Relaxed crystal structures

CsRhS2 (R-3m), relaxed in r2SCAN:
{"group": "R-3m", "cell": {"a": 3.747, "c": 22.157}, "sites": [["Cs", "3a", 0, 0, 0], ["Rh", "3b", 0, 0, 0.5], ["S", "6c", 0, 0, 0.2168]]}

PdPtS2 (P42/m), relaxed in r2SCAN:
{"group": "P4_2/m", "cell": {"a": 6.466, "c": 6.607}, "sites": [["Pd", "2e", 0, 0, 0.25], ["Pd", "2c", 0, 0.5, 0], ["Pt", "4j", 0.4707, 0.2586, 0], ["S", "8k", 0.1964, 0.3077, 0.2281]]}

TlRhS2 (R-3m), relaxed in r2SCAN:
{"group": "R-3m", "cell": {"a": 3.651, "c": 21.111}, "sites": [["Tl", "3a", 0, 0, 0], ["Rh", "3b", 0, 0, 0.5], ["S", "6c", 0, 0, 0.2219]]}

AuRhS2 (R-3m), relaxed in r2SCAN:
{"group": "R-3m", "cell": {"a": 3.548, "c": 20.896}, "sites": [["Au", "3a", 0, 0, 0], ["Rh", "3b", 0, 0, 0.5], ["S", "6c", 0, 0, 0.1099]]}

AgRhS2 (R3m), relaxed in r2SCAN:
{"group": "R3m", "cell": {"a": 3.546, "c": 20.015}, "sites": [["Ag", "3a", 0, 0, 0.1493], ["Rh", "3a", 0, 0, -0.0048], ["S", "3a", 0, 0, 0.27], ["S", "3a", 0, 0, 0.7258]]}

SnGeS2 (R3m), relaxed in r2SCAN:
{"group": "R3m", "cell": {"a": 3.639, "c": 28.786}, "sites": [["Ge", "3a", 0, 0, 0], ["Sn", "3a", 0, 0, 0.5037], ["S", "3a", 0, 0, 0.7114], ["S", "3a", 0, 0, 0.2223]]}

AgRhS2 (C2/m), relaxed in r2SCAN:
{"group": "C2/m", "cell": {"a": 6.148, "b": 10.653, "c": 7.131, "beta": 106.9}, "sites": [["Ag", "2a", 0, 0, 0], ["Ag", "4e", 0.25, 0.25, 0], ["Rh", "2c", 0, 0, 0.5], ["Rh", "4h", 0, 0.331, 0.5], ["S", "4i", 0.2715, 0, 0.3228], ["S", "8j", 0.2252, 0.1677, 0.6765]]}

AuRhS2 (C2/m), relaxed in r2SCAN:
{"group": "C2/m", "cell": {"a": 6.17, "b": 10.703, "c": 7, "beta": 107.21}, "sites": [["Au", "2a", 0, 0, 0], ["Au", "4e", 0.25, 0.25, 0], ["Rh", "2c", 0, 0, 0.5], ["Rh", "4h", 0, 0.3304, 0.5], ["S", "4i", 0.2685, 0, 0.3212], ["S", "8j", 0.2242, 0.1691, 0.679]]}

PbSnS2 (Pmc21), relaxed in r2SCAN:
{"group": "Pmc2_1", "cell": {"a": 4.06, "b": 4.436, "c": 11.584}, "sites": [["Sn", "2a", 0, 0.8863, 0.125], ["Pb", "2b", 0.5, 0.3775, 0.3816], ["S", "2b", 0.5, 0.2667, 0.1428], ["S", "2a", 0, 0.7976, 0.3439]]}

AgRhS2 (P21/m), relaxed in r2SCAN:
{"group": "P2_1/m", "cell": {"a": 6.127, "b": 3.534, "c": 7.429, "beta": 105.96}, "sites": [["Ag", "2e", 0.2211, 0.25, 0.0011], ["Rh", "2e", 0.7501, 0.25, 0.4971], ["S", "2e", 0.3576, 0.25, 0.333], ["S", "2e", 0.1362, 0.25, 0.6691]]}

AgRhS2 (Fd-3m), relaxed in r2SCAN:
{"group": "Fd-3m", "origin": 2, "cell": {"a": 10.264}, "sites": [["Ag", "16c", 0, 0, 0], ["Rh", "16d", 0.5, 0.5, 0.5], ["S", "32e", 0.2658, 0.2658, 0.2658]]}
